Relaxed structures: amorphous La73Y18Ba9 oxide

A learned potential made each cell by melting and quenching, and DFT then relaxed it at 0 K.

A cell of the glass, with its volume free (Ba4La29O58Y7), relaxed in r2SCAN+rVV10:
98
Lattice="12.0519 0 0 0 12.0519 0 0 0 12.0519" pbc="T T T"
O 3.802 6.004 0.085
O 0.772 7.859 0.123
Y 6.367 2.33 0.178
O 10.195 4.172 0.206
O 10.898 1.125 0.257
O 6.577 4.607 0.254
O 3.432 10.243 0.299
Y 9.478 11.45 0.515
La 2.919 8.116 0.939
Ba 0.902 11.496 1.01
O 7.859 0.931 1.11
O 4.393 2.812 1.079
Ba 5.92 10.857 1.057
O 8.201 9.727 1.404
La 8.475 5.105 1.47
O 1.019 4.753 1.556
O 9.573 7.199 1.616
La 11.619 2.87 1.956
La 4.935 5.047 1.97
O 10.853 10.686 2.112
O 1.661 1.402 2.542
La 11.584 8.396 2.511
O 1.618 9.38 2.619
O 6.741 3.47 2.916
O 3.794 7.099 2.94
O 9.697 3.971 2.954
Y 8.144 8.34 3.022
La 3.91 1.805 3.12
O 6.842 6.471 3.171
La 8.401 1.891 3.318
O 5.026 11.743 3.447
O 10.718 1.366 3.711
La 1.914 5.429 3.727
O 3.797 4.049 3.805
O 0.294 3.863 4.221
O 9.894 9.008 4.205
O 12.039 6.802 4.279
Y 10.416 11.285 4.26
La 2.617 10.625 4.397
O 8.282 0.056 4.75
La 4.944 7.604 4.815
O 6.992 9.063 4.787
La 0.858 1.754 4.941
La 10.457 5.024 4.937
O 0.446 11.473 4.909
La 6.994 4.754 4.985
O 3.002 0.778 5.306
O 8.601 3.268 5.459
La 6.21 11.247 5.494
O 4.39 9.621 5.707
O 2.943 6.823 5.866
O 8.725 6.438 6.023
La 8.83 8.859 6.314
O 1.67 9.598 6.332
La 0.588 7.47 6.56
O 10.207 11.105 6.598
O 5.593 4.694 6.727
La 9.27 1.459 6.887
O 11.755 1.606 7.018
O 11.482 5.433 7.06
O 2.105 3.739 7.152
La 0.355 11.205 7.304
O 6.669 1.599 7.472
Ba 3.819 1.888 7.463
O 7.452 10.502 7.528
La 3.545 5.461 7.692
La 3.291 9.069 7.892
Y 0.125 3.553 8.035
O 11.355 8.939 7.99
O 9.771 3.463 8.351
Y 6.734 3.65 8.483
La 9.517 6.03 8.473
O 4.841 7.404 8.616
O 1.726 7.308 8.674
O 8.581 8.262 8.75
O 4.763 10.792 8.858
La 9.666 10.457 9.022
O 9.328 0.655 9.135
La 6.457 9.013 9.196
O 1.652 10.238 9.309
La 6.837 0.309 9.426
O 4.735 4.042 9.378
O 7.553 5.416 9.374
O 2.477 1.418 9.548
Y 0.321 8.551 10.007
O 0.2 3.837 10.183
O 7.43 2.453 10.307
O 10.662 6.976 10.364
La 3.311 11.617 10.449
La 9.902 2.537 10.538
La 5.612 5.993 10.644
O 7.924 10.565 10.68
Ba 2.788 3.352 11.146
O 10.704 9.972 11.096
O 5.347 0.614 11.249
O 6.648 7.965 11.318
La 8.926 8.289 11.559
La 11.992 5.583 11.703

A cell of the glass, with its volume free (Ba3La30O60Y8), relaxed in r2SCAN+rVV10:
101
Lattice="12.0686 0 0 0 12.0686 0 0 0 12.0686" pbc="T T T"
O 7.419 8.257 0.047
O 10.82 0.218 0.192
O 11.185 3.05 0.464
O 1.619 0.954 0.594
O 10.146 6.062 0.613
O 1.509 9.787 0.596
O 4.56 10.384 0.695
O 1.256 6.059 0.844
O 3.701 7.744 0.939
O 6.438 4.987 0.977
La 9.307 1.755 1.298
O 10.654 9.574 1.356
O 5.175 1.194 1.571
Y 0.224 11.224 1.594
La 11.484 7.404 1.827
O 7.776 11.447 1.773
La 0.752 3.902 1.969
Y 3.09 1.466 2.291
Y 3.143 9.672 2.254
Ba 6.67 8.285 2.432
La 3.047 6.328 2.622
O 3.176 3.931 2.682
O 2.174 11.564 2.962
La 9.493 10.397 3.2
O 10.116 0.741 3.274
O 8.452 3.313 3.348
La 6.365 4.722 3.322
O 0.061 5.551 3.314
O 1.793 8.226 3.346
La 6.046 12.019 3.421
O 1.355 2.238 3.569
O 5.026 6.842 3.626
O 11.739 10.601 3.738
O 7.952 6.307 3.816
O 4.597 10.212 3.932
O 10.356 8.009 3.983
O 4.143 1.32 4.303
La 10.069 5.107 4.255
O 7.691 9.58 4.537
La 0.059 0.68 4.713
Y 9.11 1.94 4.919
La 0.309 8.657 5.014
O 10.978 3.085 5.111
La 3.016 3.298 5.139
O 7.325 0.694 5.177
O 5.207 3.968 5.356
Y 8.583 7.698 5.49
La 3.047 11.609 5.472
La 5.303 8.559 5.629
O 10.391 0.478 6.325
O 9.712 6.031 6.32
O 1.042 10.505 6.352
La 6.093 2.232 6.709
O 3.876 7.298 6.743
O 1.161 1.683 6.752
O 3.921 10.098 6.83
La 8.408 11.117 6.779
O 6.965 6.925 7.019
O 0.874 7.098 7.05
O 8.812 2.843 7.085
O 9.544 8.971 7.057
O 4.134 0.972 7.162
Y 11.225 2.772 7.292
O 6.586 9.772 7.301
O 2.939 4.107 7.507
La 4.864 5.715 8.007
La 2.404 8.706 7.96
O 7.009 0.53 8.088
La 8.401 4.964 8.083
La 11.009 7.487 8.249
O 11.231 4.703 8.297
La 11.731 11.383 8.261
O 6.206 3.748 8.499
Y 1.4 5.312 8.547
La 5.169 11.224 8.553
La 2.647 2.012 8.667
La 7.55 8.381 8.851
O 9.463 11.263 8.999
O 0.295 9.307 9.145
O 10.947 1.697 9.228
La 8.673 1.524 9.386
O 2.989 6.619 9.473
O 9.193 6.829 9.595
O 1.34 0.297 9.692
O 6.184 6.695 9.866
O 3.533 9.559 9.925
O 1.176 3.435 10.007
O 0.222 6.508 10.095
O 8.704 4.052 10.296
O 6.473 10.163 10.264
O 4.429 0.734 10.381
La 10.981 4.737 10.76
Y 0.132 1.612 11.102
Ba 5.853 3.296 11.192
La 2.743 11.336 11.236
La 1.78 7.627 11.258
La 5.145 8.372 11.258
Ba 9.32 10.187 11.398
O 7.791 1.47 11.566
La 8.01 6.083 11.712
La 6.192 11.868 12.014

A cell of the glass, with its volume free (Ba4La29O58Y7), relaxed in r2SCAN+rVV10:
98
Lattice="12.0295 0 0 0 12.0295 0 0 0 12.0295" pbc="T T T"
O 7.921 2.784 0.143
O 2.594 9.961 0.076
Y 6.046 1.46 0.462
La 8.974 6.604 0.453
O 1.256 6.907 0.484
Ba 5.616 4.721 0.827
La 6.481 10.101 0.92
La 2.846 0.088 1.066
O 10.531 2.127 1.095
La 3.295 7.899 1.231
O 10.775 8.01 1.202
O 4.206 2.477 1.521
O 8.545 11.406 1.625
O 10.678 5.131 1.701
La 2.407 4.041 1.782
O 7.905 8.437 1.801
O 5.276 11.835 2.143
La 8.898 3.438 2.197
O 7.619 5.435 2.211
Y 0.13 6.774 2.337
O 0.042 10.529 2.304
O 5.124 8.882 2.424
O 4.049 5.839 2.504
La 11.638 0.751 2.586
O 1.522 2.064 2.629
La 9.819 9.539 2.555
O 6.986 2.096 2.722
O 1.987 8.013 3.25
Y 7.952 0.289 3.519
O 1.142 5.06 3.639
La 6.652 7.188 3.552
O 9.774 1.298 3.934
La 4.934 1.986 3.87
O 11.26 8.172 4.001
La 4.576 10.496 4.109
Y 0.873 9.732 4.25
La 3.048 6.114 4.551
O 0.588 0.079 4.687
O 3.422 0.561 4.743
O 9.111 10.511 4.77
O 6.287 0.039 4.917
La 1.481 2.484 4.935
Ba 10.792 5.351 4.986
O 8.607 6.976 4.962
O 3.593 3.672 5.126
O 5.957 9.047 5.235
O 11.505 3.049 5.607
O 5.589 6.203 5.558
O 2.793 9.729 5.75
Y 10.046 8.564 5.867
La 10.681 0.169 6.053
O 11.763 9.95 6.254
La 7.288 10.581 6.493
O 2.756 6.813 6.738
Y 7.592 6.479 6.854
O 11.299 7.101 6.897
La 2.422 11.857 6.859
La 4.611 8.15 7.016
La 4.712 4.403 7.256
O 0.442 0.971 7.542
O 8.409 8.453 7.457
La 1.207 8.448 7.567
O 8.863 11.855 7.643
O 8.861 5.087 7.887
O 6.4 2.976 7.958
Ba 10.789 3.154 8.006
O 5.539 10.552 8.094
O 5.892 6.34 8.273
O 3.74 0.935 8.557
O 1.778 10.54 8.745
La 6.053 0.926 8.921
O 3.316 4.319 8.982
La 10.501 6.486 9.1
O 3.655 8.149 9.179
O 0.072 4.797 9.506
O 0.505 7.741 9.639
Ba 8.437 9.868 9.695
La 0.271 0.149 9.759
La 7.614 4.102 9.929
La 3.836 10.376 10.011
O 10.728 1.916 10.198
La 2.095 5.956 10.18
Y 5.451 7.199 10.24
La 3.256 2.442 10.377
O 5.576 2.727 10.694
O 9.811 8.025 10.675
O 9.637 4.956 10.826
O 10.718 10.93 10.896
O 7.177 0.091 10.983
O 5.868 9.177 10.975
O 7.022 5.944 11.097
O 4.361 0.286 11.434
O 1.551 1.008 11.464
La 11.985 8.95 11.535
La 11.47 3.755 11.594
O 4.049 6.371 11.604
La 9.317 0.742 11.66
O 1.875 4.021 11.653

A cell of the glass, with its volume free (Ba4La29O58Y7), relaxed in r2SCAN+rVV10:
98
Lattice="11.904 0 0 0 11.904 0 0 0 11.904" pbc="T T T"
La 2.096 11.533 0
O 8.875 2.401 0.058
La 5.302 6.42 0.241
O 0.496 6.553 0.65
O 6.281 1.037 0.654
O 2.656 1.9 0.705
Y 6.242 10.595 0.724
O 8.528 11.048 0.751
O 11.633 0.189 0.859
O 9.06 5.797 0.875
O 10.146 8.551 0.876
O 4.094 10.991 1.043
O 1.655 9.476 1.109
O 5.575 4.262 1.444
O 6.071 8.501 1.37
La 1.993 4.976 1.469
O 0.079 3.578 1.553
O 3.413 7.016 1.652
La 7.44 2.809 1.833
La 8.201 7.886 2.299
Y 9.91 11.8 2.396
Ba 4.492 1.333 2.528
La 0.095 8.19 2.496
La 3.594 9.315 2.608
La 1.229 1.874 2.709
La 10.415 4.971 2.657
O 0.74 5.886 3.347
O 8.325 0.917 3.515
O 8.615 3.738 3.549
O 10.037 7.114 3.519
O 10.705 10.183 3.626
O 11.225 1.15 3.749
O 2.624 3.507 3.723
Ba 4.5 5.826 3.734
O 2.416 0.021 3.762
O 5.323 11.163 3.8
O 6.871 6.538 3.944
O 1.523 9.089 4.158
O 7.948 9.206 4.238
O 4.219 8.523 4.879
La 0.442 11.18 4.949
La 7.36 11.285 5.01
La 9.789 2.161 5.327
O 10.496 4.42 5.423
Y 0.693 5.042 5.36
La 7.82 5.006 5.356
Y 3.823 11.126 5.448
La 9.952 8.508 5.463
O 2.803 5.789 5.808
La 6.38 8.118 5.829
La 2.222 7.958 6.033
La 3.603 3.54 6.058
O 5.989 3.036 6.245
O 3.563 1.203 6.449
O 0.018 6.82 6.511
O 8.563 6.959 6.495
O 11.45 0.922 6.614
O 8.408 0.827 6.723
O 5.785 5.878 6.666
O 11.311 9.97 6.724
O 5.588 10.987 6.742
O 1.393 3.54 7.02
O 8.508 9.829 6.999
O 2.415 10.343 7.002
La 5.705 1.162 7.631
Y 9.993 11.497 7.719
O 8.466 4.296 7.768
La 10.134 5.824 7.856
La 1.604 1.185 8.024
Y 6.335 4.242 8.144
O 5.727 8.475 8.098
O 4.03 3.996 8.437
La 0.768 9.44 8.557
La 4.449 6.617 8.693
O 2.211 7.36 8.675
La 1.558 4.828 9.042
La 7.836 8.973 9.033
La 4.408 10.189 9.171
O 11.895 11.613 9.338
O 3.922 0.729 9.372
O 6.441 2.454 9.559
O 9.116 7.134 9.652
O 9.086 10.979 9.668
O 1.703 2.648 9.813
O 11.222 5.016 9.917
O 6.067 5.529 10.035
O 2.389 10.034 10.2
O 11.735 8.519 10.43
O 6.35 10.597 10.428
La 4.022 2.768 10.624
Ba 8.339 4.567 10.634
O 4.419 7.973 10.624
La 7.689 0.775 10.743
O 2.994 5.231 11.062
Ba 11.46 2.431 11.26
Y 10.583 6.867 11.349
La 2.154 7.858 11.292
La 10.585 10.387 11.384

A cell of the glass, with its volume free (Ba3La29O57Y7), relaxed in r2SCAN+rVV10:
96
Lattice="11.7952 0 0 0 11.7952 0 0 0 11.7952" pbc="T T T"
O 10.588 10.329 0.015
La 3.588 2.959 0.069
O 6.972 7.982 0.137
La 1.141 0.009 0.479
O 1.28 3.33 0.757
La 0.822 5.624 0.825
La 8.775 6.855 0.928
O 4.775 4.722 0.984
O 10.134 4.809 0.979
La 6.894 3.505 1.171
O 4.551 10.643 1.151
O 7.423 11.274 1.206
O 1.415 9.595 1.285
O 11.167 7.527 1.39
O 2.9 1.269 1.575
O 4.201 7.825 1.639
O 8.723 2.198 2.045
La 6.243 9.156 2.162
La 10.604 9.875 2.215
O 7.144 5.593 2.329
O 11.793 0.364 2.614
Y 4.389 0.317 2.78
O 5.87 2.039 2.813
La 10.413 3.488 2.822
La 4.683 5.963 3.037
La 1.879 2.666 3.161
O 0.6 5.033 3.203
O 8.914 8.014 3.18
La 2.468 8.937 3.188
Y 7.648 0.623 3.265
O 6.204 10.832 3.786
O 3.45 4.187 3.906
La 11.099 6.874 3.898
O 9.363 11.097 3.976
O 3.484 10.594 4.091
O 6.074 7.844 4.21
O 0.22 9.275 4.205
O 9.606 5.017 4.292
Y 7.757 6.301 4.313
O 3.099 7.096 4.533
O 3.474 1.436 4.604
La 11.412 11.769 4.889
O 0.374 2.332 5.027
La 5.33 2.904 5.181
O 6.872 1.098 5.361
O 6.149 5.214 5.405
La 8.294 9.543 5.46
La 2.073 5.205 5.669
Y 5.013 11.159 5.693
O 0.183 6.817 5.969
O 8.212 7.277 6.333
La 4.968 7.6 6.388
La 1.552 8.778 6.486
La 2.253 1.73 6.696
O 3.849 9.523 6.706
O 1.051 11.095 6.793
O 9.662 0.88 6.943
O 3.685 3.591 6.855
O 6.745 10.368 6.898
La 10.611 3.174 7.066
O 9.947 9.623 7.148
O 2.948 6.799 7.178
O 4.639 0.922 7.291
Y 7.501 0.785 7.469
La 7.233 5.278 7.547
O 6.874 2.952 7.654
O 0.924 4.238 7.665
La 10.349 7.348 7.706
O 0.35 1.609 7.941
O 9.481 5.132 7.894
La 11.116 11.456 8.41
O 0.639 8.165 8.579
O 5.933 6.814 8.655
La 4.821 2.83 8.804
Ba 3.339 10.992 8.807
La 2.067 6.009 9.122
Ba 7.382 9.067 9.35
O 10.152 2.893 9.465
O 7.515 11.738 9.659
O 2.926 1.77 9.782
La 0.701 2.813 9.924
O 3.839 4.653 10.045
O 9.739 7.388 10.087
La 9.64 4.901 10.281
O 4.965 9.837 10.346
O 0.211 5.217 10.448
O 11.651 0.786 10.559
O 1.789 10.237 10.569
La 0.074 8.572 10.915
La 5.411 6.305 11.038
O 7.356 5.044 11.099
O 2.251 7.221 11.186
O 5.679 1.975 11.346
Ba 9.271 0.851 11.43
Y 6.002 11.58 11.374
Y 3.356 9.128 11.742

A cell of the glass, with its volume free (Ba4La29O58Y7), relaxed in r2SCAN+rVV10:
98
Lattice="12.0289 0 0 0 12.0289 0 0 0 12.0289" pbc="T T T"
La 5.347 3.838 0.068
La 6.072 8.48 0.104
O 3.436 2.568 0.27
O 10.284 4.268 0.634
O 5.35 10.793 0.674
La 10.117 8.452 0.797
La 7.519 11.528 0.957
O 5.852 6.173 1.056
O 3.654 8.328 1.207
O 10.561 10.845 1.167
O 7.223 3.425 1.408
O 2.087 11.826 1.383
La 8.227 5.508 1.45
O 0.427 8.018 1.522
La 0.022 5.266 1.728
O 8.051 9.315 1.925
Ba 10.08 1.966 1.98
O 10.193 6.554 2.332
Y 3.727 10.486 2.254
La 2.572 1.895 2.357
O 0.499 3.184 2.626
La 4.066 6.27 2.646
O 4.373 0.454 3.14
O 3.984 3.928 3.083
O 7.963 0.372 3.389
La 9.773 10.781 3.441
Y 0.786 8.367 3.625
O 5.401 9.785 3.619
Y 7.121 8.357 3.651
Ba 7.079 2.974 3.846
O 7.883 6.172 3.822
O 9.693 3.475 4.048
O 2.324 9.963 4.036
O 11.124 0.583 4.099
O 2.333 6.897 4.224
O 5.33 7.08 4.298
Y 9.959 5.619 4.503
O 11.474 9.839 4.595
La 5.894 11.801 4.632
Y 11.865 2.643 4.721
O 1.911 1.761 4.823
O 11.542 7.129 4.916
O 8.398 9.445 4.986
La 0.961 11.527 5.197
La 3.688 3.401 5.325
La 3.961 8.662 5.464
O 11.722 4.53 5.783
O 5.86 4.027 5.863
O 4.948 1.523 6.142
La 6.679 6.057 6.11
La 1.252 6.222 6.344
O 5.021 10.579 6.444
Ba 9.457 0.283 6.507
O 9.059 5.824 6.52
La 10.112 8.376 6.455
O 11.437 1.779 6.759
O 3.241 4.941 7.122
O 5.433 7.802 7.108
O 2.453 8.181 7.187
O 10.896 10.2 7.529
O 1.649 11.429 7.49
La 3.849 0.198 7.601
La 10.226 3.949 7.558
O 11.776 7.239 7.896
O 8.096 11.269 8.21
La 6.386 9.656 8.287
La 5.022 3.495 8.395
O 6.23 5.375 8.441
O 8.535 8.361 8.39
La 0.451 1.151 8.702
O 9.221 2.067 8.693
La 0.99 9.376 8.717
La 3.987 6.769 8.782
O 2.772 1.861 9.066
O 0.016 3.723 9.228
O 5.33 11.611 9.232
La 7.891 6.52 9.55
O 9.649 5.006 9.647
La 9.69 10.094 9.649
La 7.442 0.814 9.77
O 1.969 7.417 9.866
O 11.59 11.425 9.933
La 11.727 6.25 9.953
O 5.703 7.988 9.995
O 3.984 4.682 10.178
O 6.002 2.573 10.268
La 1.994 3.546 10.701
O 11.195 8.397 10.743
La 10.206 2.875 10.801
O 1.823 10.138 11.019
O 7.749 10.358 11.033
Ba 3.727 0.12 11.171
O 0.285 1.705 11.382
O 8.742 1.15 11.701
O 1.141 5.6 11.835
O 8.308 7.202 11.792
Y 1.892 8.138 11.918
Y 0.322 11.546 12.001
